Relaxed surfaces of TlNdTe4 (P4/nbm)

Miller indices refer to the conventional cell with roughly a = 6.9 Å, c = 8.5 Å. A slab's termination, or an adsorbate's site, needn't be the most stable one. Unless it was free, the lattice is the bulk crystal's, which may come from another functional.

A (001) slab (4 Nd, 16 Te and 4 Tl atoms), relaxed in r2SCAN+rVV10:
24
Lattice="6.9138 0 0 0 6.9138 0 0 0 32.5797" pbc="T T F"
Tl 5.185 5.185 8.012
Te 4.256 0.685 10.131
Te 6.114 2.772 10.131
Te 2.772 4.256 10.131
Te 0.685 6.114 10.131
Nd 1.728 1.728 11.919
Nd 5.185 5.185 12.13
Te 6.235 0.809 13.933
Te 4.136 2.648 13.933
Te 0.809 4.136 13.933
Te 2.648 6.235 13.933
Tl 1.728 1.728 16.316
Tl 5.185 5.185 16.264
Te 4.266 0.679 18.647
Te 6.105 2.778 18.647
Te 2.778 4.266 18.647
Te 0.679 6.105 18.647
Nd 1.728 1.728 20.45
Nd 5.185 5.185 20.661
Te 6.228 0.8 22.449
Te 4.142 2.657 22.449
Te 0.8 4.142 22.449
Te 2.657 6.228 22.449
Tl 1.728 1.728 24.568

A (310) slab (10 Nd, 40 Te and 10 Tl atoms), relaxed in r2SCAN+rVV10:
60
Lattice="8.5299 0 0 0 21.8634 0 0 0 25.2039" pbc="T T F"
Te 5.049 6.257 7.318
Te 3.481 17.189 7.318
Te 2.448 0.791 7.968
Te 6.082 11.723 7.968
Te 2.407 5.962 8.065
Te 6.123 16.894 8.065
Tl 0.143 3.059 8.441
Tl 8.387 13.99 8.441
Nd 4.198 3.389 8.6
Te 2.359 9.623 8.591
Nd 4.332 14.321 8.6
Te 6.171 20.555 8.591
Te 6.22 1.196 9.829
Te 2.31 12.128 9.829
Te 6.183 5.015 10.335
Nd 4.158 7.604 10.345
Tl 0.035 7.935 10.267
Te 2.347 15.946 10.335
Nd 4.372 18.536 10.345
Tl 8.495 18.867 10.267
Te 6.064 10.318 10.384
Te 2.466 21.25 10.384
Te 2.298 3.131 11.046
Te 6.232 14.063 11.046
Te 2.334 5.624 12.266
Te 6.196 16.556 12.266
Te 2.288 9.367 12.351
Te 6.242 20.298 12.351
Nd 4.339 1.093 12.602
Tl 8.498 1.093 12.602
Tl 0.032 12.025 12.602
Nd 4.191 12.025 12.602
Te 6.242 3.752 12.853
Te 6.196 7.494 12.938
Te 2.288 14.683 12.853
Te 2.334 18.425 12.938
Te 6.232 9.987 14.158
Te 2.298 20.919 14.158
Te 2.466 2.8 14.82
Te 6.064 13.732 14.82
Tl 8.495 5.183 14.937
Nd 4.372 5.514 14.859
Te 2.347 8.103 14.869
Tl 0.035 16.114 14.937
Nd 4.158 16.446 14.859
Te 6.183 19.035 14.869
Te 6.22 0.99 15.375
Te 2.31 11.922 15.375
Te 6.171 3.495 16.613
Nd 4.332 9.729 16.604
Te 2.359 14.427 16.613
Nd 4.198 20.66 16.604
Tl 8.387 10.059 16.763
Tl 0.143 20.991 16.763
Te 6.123 7.156 17.139
Te 2.407 18.088 17.139
Te 2.448 1.395 17.236
Te 6.082 12.327 17.236
Te 3.481 6.861 17.886
Te 5.049 17.793 17.886

A (212) slab (10 Nd, 40 Te and 10 Tl atoms), relaxed in r2SCAN+rVV10:
60
Lattice="10.9799 0 0 -4.3535 14.8341 0 0 0 27.2349" pbc="T T F"
Te 8.087 9.724 7.908
Te -1.809 6.427 7.974
Tl 5.928 7.054 7.973
Te 10.099 1.131 8.324
Te 2.857 2.966 8.397
Te 6.826 12.195 8.468
Nd 2.042 0.05 8.589
Te 2.159 6.505 8.871
Nd -0.013 4.148 9.333
Tl 3.273 11.434 9.307
Te -0.014 12.727 9.317
Te 1.039 8.923 9.525
Te 7.973 3.418 10.326
Tl 5.404 1.074 10.391
Te 4.523 14.63 10.439
Nd -1.992 8.247 10.534
Te 5.887 9.385 10.712
Te 6.8 5.839 11
Te -1.242 11.397 11.415
Tl 3.458 4.909 11.486
Te 2.151 0.162 11.642
Nd 6.659 12.452 11.706
Te 0.1 6.076 11.906
Te 0.901 2.596 12.121
Tl 1.189 9.312 12.835
Te 3.624 11.756 12.752
Te 4.572 8.194 12.874
Nd 8.882 1.785 13.015
Te 5.859 2.913 13.233
Te 2.344 14.168 13.359
Te -2.151 8.445 13.876
Te -1.313 4.866 14.001
Nd 6.644 5.994 14.22
Tl -0.997 13.301 14.4
Te 6.601 14.419 14.361
Te 7.548 10.856 14.482
Te 3.645 5.183 15.114
Te 4.446 1.703 15.329
Nd 4.513 10.161 15.529
Te 2.395 7.617 15.593
Tl 1.088 2.869 15.749
Te 1.435 11.216 15.82
Te 8.726 1.94 16.235
Te 5.285 13.228 16.523
Nd 2.184 14.366 16.701
Tl -0.857 6.705 16.844
Te 6.65 7.983 16.796
Te 7.553 4.361 16.909
Te -0.846 13.69 17.71
Nd 4.559 3.631 17.902
Te 0.207 9.886 17.918
Tl -3.081 11.179 17.928
Te 2.387 1.274 18.364
Nd 2.504 7.728 18.646
Te 1.689 4.813 18.838
Te 4.347 10.418 18.767
Te 5.427 6.648 18.91
Tl 9.598 0.725 19.262
Te 6.355 1.352 19.261
Te 3.086 12.889 19.327

A (311) slab (10 Nd, 40 Te and 10 Tl atoms), relaxed in r2SCAN+rVV10 with the first 20 atoms held:
60
Lattice="10.9799 0 0 2.0804 17.5338 0 0 0 26.1094" pbc="T T F"
Te 10.858 6.321 11.261
Te 2.989 10.627 11.56
Te 5.166 13.68 11.865
Tl 3.265 7.11 11.996
Tl 9.795 15.877 11.996
Te 7.894 9.307 12.127
Te 10.071 12.36 12.431
Te 2.202 16.665 12.731
Te 2.299 2.184 13.036
Nd 6.578 4.642 13.055
Nd 2.129 13.409 13.055
Te 6.408 15.866 13.074
Te 6.504 1.385 13.379
Te 9.616 5.691 13.678
Te 11.792 8.744 13.983
Tl 9.892 2.174 14.114
Tl 5.442 10.941 14.114
Te 3.541 4.371 14.244
Te 5.718 7.424 14.549
Te 8.829 11.729 14.849
Te 5.641 17.248 7.667
Te 5.878 4.741 8.182
Te 11.511 7.363 8.164
Te 9.228 8.9 8.158
Tl 11.813 16.874 8.18
Te 10.956 11.902 8.733
Te 7.397 15.611 9.023
Nd 8.64 5.918 9.08
Nd 4.356 14.539 9.068
Te 4.342 11.369 9.214
Te 7.468 1 9.727
Te 12.239 14.12 9.896
Tl 7.729 12.038 10.019
Tl 1.184 3.375 10.118
Te 3.482 17.283 10.299
Te 4.602 3.912 10.502
Nd 4.481 0.688 10.876
Te 8.754 3.201 10.881
Te 6.551 7.195 10.903
Nd 10.901 9.577 10.878
Nd 8.785 8.473 15.231
Te 2.156 10.855 15.207
Te 10.933 14.85 15.229
Nd 4.226 17.363 15.233
Te 4.104 14.138 15.608
Te 5.224 0.767 15.81
Tl 7.523 14.675 15.991
Tl 0.978 6.012 16.09
Te 7.448 3.931 16.213
Te 12.218 17.051 16.382
Te 4.365 6.681 16.896
Nd 4.351 3.511 17.041
Nd 11.046 12.132 17.029
Te 1.31 2.439 17.086
Te 8.731 6.149 17.376
Tl 7.874 1.176 17.93
Te 8.176 10.688 17.946
Te 2.828 13.309 17.928
Te 10.459 9.15 17.952
Te 3.066 0.802 18.443

A (111) slab (12 Nd, 48 Te and 12 Tl atoms), relaxed in r2SCAN+rVV10:
72
Lattice="10.9799 0 0 2.273 17.5099 0 0 0 28.2446" pbc="T T F"
Te 4.85 15.49 7.879
Tl 3.431 12.522 8.093
Tl 11.815 15.29 8.199
Te 8.574 7.783 8.376
Te 5.179 1.356 8.569
Te 1.602 3.48 8.749
Te 1.914 7.592 8.805
Te 8.772 16.434 8.88
Te 11.848 10.192 8.963
Te 10.196 2.199 9.31
Nd 2.324 0.515 9.646
Te 9.822 13.082 9.68
Nd 10.669 5.702 9.902
Te 5.909 10.977 9.907
Nd 6.754 14.193 9.969
Nd 9.069 10.119 10.377
Te 6.794 7.581 10.495
Te 7.785 4.995 11.02
Te 2.345 16.185 11.04
Te 3.663 13.737 11.193
Tl 5.413 2.573 11.626
Te 6.668 16.81 11.777
Te 9.096 1.853 11.932
Tl 3.231 7.181 11.852
Te 10.994 8.103 11.986
Tl 9.996 15.648 11.965
Tl 12.12 11.607 12.103
Te 4.606 10.375 12.32
Te 2.175 2.162 12.649
Te 0.981 4.704 12.724
Te 7.455 13.479 13.126
Te 8.711 11.018 13.443
Te 5.888 5.611 13.869
Nd 0.067 0.088 13.971
Nd 8.907 4.426 13.957
Te 12.536 14.427 14.121
Te 5.263 16.264 14.124
Nd 6.619 8.755 14.287
Nd 4.479 13.092 14.274
Te 9.638 7.569 14.375
Te 6.815 2.162 14.802
Te 10.344 17.211 15.119
Te 3.565 8.476 15.521
Te 2.371 11.018 15.596
Te 10.92 2.806 15.925
Tl 3.406 1.573 16.141
Te 4.532 5.077 16.259
Te 6.43 11.327 16.313
Tl 7.803 15.042 16.28
Tl 1.315 5.999 16.393
Te 11.131 13.88 16.467
Tl 10.113 10.608 16.619
Te 3.156 16.953 17.052
Te 7.741 8.186 17.224
Te 4.474 14.505 17.204
Te 8.732 5.599 17.749
Nd 6.457 3.061 17.867
Te 9.617 2.204 18.338
Nd 4.857 7.478 18.343
Nd 11.045 16.497 18.276
Te 5.704 0.098 18.564
Nd 2.222 12.665 18.598
Te 5.33 10.982 18.934
Te 3.678 2.989 19.282
Te 2.632 5.588 19.44
Te 9.027 14.256 19.365
Te 2.944 9.7 19.496
Te 10.347 11.824 19.676
Te 6.952 5.397 19.869
Tl 5.984 15.4 20.045
Tl 1.115 0.659 20.152
Te 12.949 15.2 20.366

A (312) slab (12 Nd, 48 Te and 12 Tl atoms), relaxed in r2SCAN+rVV10:
72
Lattice="12.9754 0 0 -1.7605 16.1512 0 0 0 27.2632" pbc="T T F"
Te -1.485 15.287 7.78
Te 11.656 9.6 7.981
Te 2.389 11.494 8.181
Te 4.693 9.317 8.543
Tl 5.43 12.743 8.813
Tl 0.175 4.63 8.954
Nd -0.569 12.532 8.998
Te 0.516 7.959 9.226
Te 7.352 1.408 9.386
Nd 6.61 4.36 9.428
Te 3.493 5.099 9.427
Te 6.852 7.606 9.393
Te 9.683 4.896 9.651
Te 0.223 0.989 9.831
Te 7.975 14.912 10.217
Te 1.324 14.635 10.319
Tl 9.416 9.776 10.495
Tl 3.858 1.816 10.715
Nd 10.173 1.847 10.792
Nd 2.627 9.825 10.839
Te 10.026 13.266 11.149
Te 3.321 13.009 11.414
Te 5.807 10.533 11.5
Te -0.397 10.737 11.61
Te 3.393 6.727 11.67
Te 9.602 6.54 11.923
Te 12.264 3.943 12.2
Te 6.057 4.132 12.431
Tl 0.024 7.334 12.49
Tl 5.532 15.521 12.504
Nd 6.44 7.42 12.588
Nd -0.945 15.473 12.55
Te 1.437 2.481 13.185
Te 8.261 2.63 13.301
Te 10.679 0.046 13.456
Te 2.148 15.904 13.48
Te 5.981 12.194 13.807
Te -0.224 12.487 13.784
Te 8.399 9.609 13.962
Te 2.247 9.759 14.079
Nd 10.22 4.82 14.676
Nd 2.868 12.918 14.713
Tl 3.66 4.906 14.773
Te 10.602 8.108 14.832
Tl 9.367 12.87 14.759
Te 4.395 8.297 15.064
Te 7.058 5.7 15.34
Te 0.291 5.513 15.593
Te 4.081 1.503 15.653
Te 10.852 1.706 15.763
Te -1.398 15.382 15.849
Te 4.872 15.125 16.114
Nd 1.056 2.415 16.424
Tl -0.174 10.424 16.548
Nd 6.486 10.393 16.471
Tl 7.243 2.464 16.768
Te 0.599 13.756 16.944
Te 6.924 13.479 17.046
Te 3.461 11.251 17.432
Te 6.976 7.344 17.612
Te 0.191 7.141 17.836
Nd 10.049 7.88 17.835
Te 9.807 4.634 17.87
Te 9.308 10.832 17.877
Te 3.168 4.281 18.038
Tl 3.509 7.61 18.309
Nd 2.492 15.859 18.265
Tl 9.468 15.648 18.45
Te 11.966 2.923 18.72
Te 1.295 0.746 19.083
Te 5.003 2.64 19.282
Te 3.409 13.104 19.484

A (311) slab (10 Nd, 40 Te and 10 Tl atoms), relaxed in r2SCAN+rVV10 with the first 23 atoms held:
60
Lattice="10.9799 0 0 2.0804 17.5338 0 0 0 25.8045" pbc="T T F"
Te 11.006 14.782 11.049
Nd 8.755 8.473 11.068
Te 2.055 10.93 11.087
Nd 4.305 17.24 11.068
Te 4.231 13.983 11.391
Te 5.262 0.755 11.691
Te 7.439 3.808 11.996
Tl 1.088 6.005 12.127
Tl 7.619 14.772 12.127
Te 12.248 16.969 12.257
Te 1.364 2.488 12.562
Te 4.476 6.793 12.862
Nd 4.402 3.537 13.185
Te 8.681 5.994 13.204
Te 6.652 9.846 13.166
Nd 10.932 12.304 13.185
Te 10.858 9.047 13.509
Te 2.989 13.353 13.809
Te 5.166 16.406 14.114
Tl 7.715 1.069 14.244
Tl 3.265 9.836 14.244
Te 7.894 12.033 14.375
Te 10.071 15.086 14.68
Te 7.946 7.448 7.836
Te 5.178 13.557 7.863
Tl 9.824 15.934 8.155
Te 10.267 12.486 8.278
Tl 3.034 7.023 8.378
Te 2.369 16.714 8.459
Te 2.296 1.963 8.845
Te 6.399 15.727 9.018
Nd 2.167 13.673 9.059
Nd 6.66 4.714 9.21
Te 9.651 5.798 9.23
Te 6.561 1.487 9.308
Tl 10.048 1.927 9.862
Te 11.756 8.736 9.938
Te 3.537 4.233 10.012
Tl 5.505 11.109 10.134
Te 5.729 7.424 10.429
Te 8.914 11.696 10.593
Te 11.12 1.836 15.008
Te 4.46 0.974 15.292
Te 2.319 5.012 15.335
Nd 6.503 7.471 15.287
Nd 2.168 16.141 15.352
Te 6.444 4.216 15.71
Te 9.623 8.38 15.93
Tl 9.91 4.894 16.092
Te 11.867 11.493 16.24
Te 3.593 7.223 16.499
Tl 5.24 13.149 16.48
Te 8.693 14.312 16.992
Nd 2.388 2.265 17.14
Nd 8.768 11.161 17.128
Te 6.02 9.846 17.371
Te 2.023 13.725 17.428
Te 5.168 3.408 18.032
Te 4.03 16.777 17.962
Te 10.573 0.65 18.088

A (321) slab (12 Nd, 48 Te and 12 Tl atoms), relaxed in r2SCAN+rVV10 with the first 30 atoms held:
72
Lattice="12.9754 0 0 -5.4445 16.7964 0 0 0 26.6464" pbc="T T F"
Te 3.392 2.602 11.271
Tl -1.76 15.856 11.252
Nd 4.727 15.856 11.252
Te 9.583 2.278 11.369
Te -1.343 6.96 11.403
Te 4.848 6.636 11.502
Te 0.759 5.206 11.937
Te 6.951 4.881 12.036
Te 8.999 9.564 12.069
Te 2.216 9.239 12.168
Tl 1.923 12.781 12.187
Nd 8.411 12.781 12.187
Nd -0.88 9.707 13.122
Tl 5.607 9.707 13.122
Te 5.315 13.249 13.142
Te -1.468 12.925 13.24
Te 6.025 0.811 13.274
Te 12.216 0.486 13.373
Te 2.683 15.853 13.808
Te 3.392 3.414 13.94
Te -4.101 15.528 13.906
Te 9.583 3.09 14.039
Nd 2.804 6.632 14.058
Tl 9.291 6.632 14.058
Tl 0 3.557 14.993
Nd 6.488 3.557 14.993
Te -0.292 7.1 15.012
Te 5.9 6.775 15.111
Te 7.948 11.458 15.145
Te 1.164 11.133 15.243
Te 0.466 5.811 7.507
Te 6.498 0.156 7.707
Te 8.691 1.856 7.758
Te 5.631 4.479 8.234
Te 10.775 0.072 8.334
Tl 5.781 8.059 8.657
Nd -0.713 8.276 8.751
Tl 8.819 5.276 9.279
Nd 2.824 5.241 9.441
Te 9.084 8.717 9.397
Te 2.312 8.41 9.508
Te -2.617 12.932 9.739
Te 4.168 13.009 9.772
Te 7.787 15.216 10.104
Te 1.6 15.751 10.133
Tl 0.023 1.748 10.238
Te -0.449 11.16 10.203
Te 6.247 11.286 10.217
Nd 6.52 2.173 10.326
Te -2.995 9.649 15.632
Te 3.372 9.545 15.657
Nd 10.28 0.5 15.907
Te -1.396 13.799 15.925
Te 5.367 14.058 15.873
Tl 3.26 0.736 16.137
Tl 2.005 14.046 16.745
Nd -4.503 14.222 16.806
Te 7.205 0.966 16.963
Te 2.339 5.331 17.019
Te 8.55 5.044 17.113
Te 4.463 3.573 17.45
Te 0.117 0.35 17.469
Te 10.594 3.306 17.715
Te -0.435 7.914 17.681
Nd -1.004 11.11 17.702
Te 5.776 7.731 17.765
Tl 6.06 11.145 17.885
Nd 2.623 8.323 18.311
Tl 9.032 8.18 18.5
Te 9.128 1.256 18.92
Te -3.72 12.059 18.94
Te 1.557 10.928 19.42

A (213) slab (10 Nd, 40 Te and 10 Tl atoms), relaxed in r2SCAN+rVV10 with the first 24 atoms held:
60
Lattice="12.9754 0 0 3.684 15.0144 0 0 0 26.6406" pbc="T T F"
Nd 0.962 3.744 11.946
Tl 7.449 3.744 11.946
Te 4.058 4.805 12.005
Te 3.006 1.196 12.153
Te 10.841 4.732 12.336
Te 9.79 1.123 12.484
Te 5.109 11.139 12.454
Te 4.058 7.53 12.602
Te 11.892 11.067 12.785
Te 10.841 7.458 12.933
Tl 7.449 8.519 12.992
Nd 13.937 8.519 12.992
Tl 7.449 13.295 14.039
Nd 13.937 13.295 14.039
Te 4.058 14.356 14.098
Te 3.006 10.747 14.246
Te 10.841 14.283 14.429
Te 1.425 5.676 14.547
Te 9.79 10.674 14.577
Te 13.349 2.067 14.695
Te 8.209 5.603 14.878
Te 7.157 1.994 15.026
Tl 3.765 3.056 15.085
Nd 10.253 3.056 15.085
Tl 15.27 14.026 7.669
Te 1.538 0.403 8.175
Te 4.617 12.039 8.272
Te 2.545 7.064 8.588
Te 1.485 3.215 8.711
Tl 11.351 4.299 8.884
Nd 4.414 4.613 9.007
Te 6.515 6.773 9.104
Nd 4.621 9.281 9.845
Tl 11.117 9.253 10.037
Te 7.757 10.154 10.176
Te 13.422 6.59 10.35
Te 14.507 10.212 10.255
Te 5.095 1.729 10.364
Te 11.884 1.499 10.668
Te 7.829 12.817 10.826
Nd 4.672 13.899 10.842
Te 14.522 12.918 10.862
Tl 10.998 14.073 11.038
Tl 3.875 7.723 16.014
Nd 10.285 7.875 16.164
Te 7.1 8.923 16.206
Te 13.399 8.858 16.186
Te 12.334 5.265 16.421
Te 10.829 0.229 16.643
Te 6.131 5.059 16.661
Te 13.449 11.588 16.765
Te 7.251 11.563 16.908
Tl 3.806 12.648 17.022
Nd 10.375 12.504 17.187
Te 8.461 14.979 17.897
Nd 6.837 2.161 18.036
Te 9.775 3.564 18.283
Te 12.426 14.758 18.403
Te 10.399 9.707 18.671
Te 9.836 6.312 18.791

A (101) slab (4 Nd, 16 Te and 4 Tl atoms), relaxed in r2SCAN+rVV10:
24
Lattice="6.9138 0 0 0 10.9799 0 0 0 27.5112" pbc="T T F"
Te 0.59 10.244 7.815
Te 2.594 8.971 9.248
Nd 5.197 10.796 9.807
Tl 1.879 5.522 9.904
Te 2.948 2.114 10.189
Te 6.14 7.892 10.438
Te 0.729 1.075 11.557
Te 4.127 6.804 12.038
Nd 1.704 8.964 12.368
Tl 5.155 3.331 12.534
Te 4.331 0.031 12.85
Te 0.758 5.907 13.062
Te 6.156 9.619 14.449
Te 2.583 4.515 14.661
Tl 1.759 1.215 14.977
Nd 5.21 6.562 15.143
Te 2.787 8.722 15.473
Te 6.185 3.471 15.954
Te 0.774 7.634 17.073
Te 3.966 2.432 17.322
Tl 5.035 10.004 17.607
Nd 1.717 4.73 17.705
Te 4.32 6.555 18.264
Te 6.323 5.282 19.696

A (211) slab (8 Nd, 32 Te and 8 Tl atoms), relaxed in r2SCAN+rVV10:
48
Lattice="10.9799 0 0 -2.273 12.7747 0 0 0 25.694" pbc="T T F"
Te 2.865 11.952 7.785
Tl 1.28 4.245 8.097
Te 7.453 1.782 8.327
Te 4.639 4.878 8.294
Te 6.692 7.866 8.309
Te -0.073 7.307 8.492
Nd 0.289 10.511 8.464
Te 1.436 0.651 8.73
Te 8.807 4.086 8.872
Te 8.028 10.251 8.885
Tl 3.383 7.938 9.033
Nd 4.411 1.854 9.355
Tl 5.357 11.921 10.285
Nd 6.627 5.7 10.616
Te -1.221 7.078 11.02
Te 0.158 0.448 11.212
Te 2.256 3.488 11.269
Te 1.038 10.052 11.378
Te 5.691 8.685 11.548
Te 6.578 2.515 11.614
Te 3.543 5.883 11.877
Te 2.252 12.522 11.913
Tl 9.932 3.722 11.968
Nd 8.748 9.987 12.043
Nd 2.232 1.239 13.651
Tl 1.048 7.504 13.726
Te 7.437 5.342 13.817
Te 6.455 11.478 13.781
Te 5.288 2.541 14.146
Te 4.402 8.711 14.08
Te 9.942 1.174 14.316
Te 8.724 7.738 14.425
Te -0.158 10.777 14.482
Te 1.221 4.148 14.674
Nd 4.353 5.526 15.078
Tl 3.35 12.08 15.409
Nd 6.569 9.371 16.339
Tl 7.597 3.287 16.661
Te 2.952 0.975 16.809
Te 2.173 7.14 16.822
Te -1.436 10.574 16.964
Nd 10.691 0.714 17.23
Te 0.073 3.919 17.202
Te 4.288 3.36 17.385
Te 6.341 6.347 17.4
Te 3.527 9.443 17.368
Tl 9.699 6.98 17.597
Te 5.842 12.049 17.909
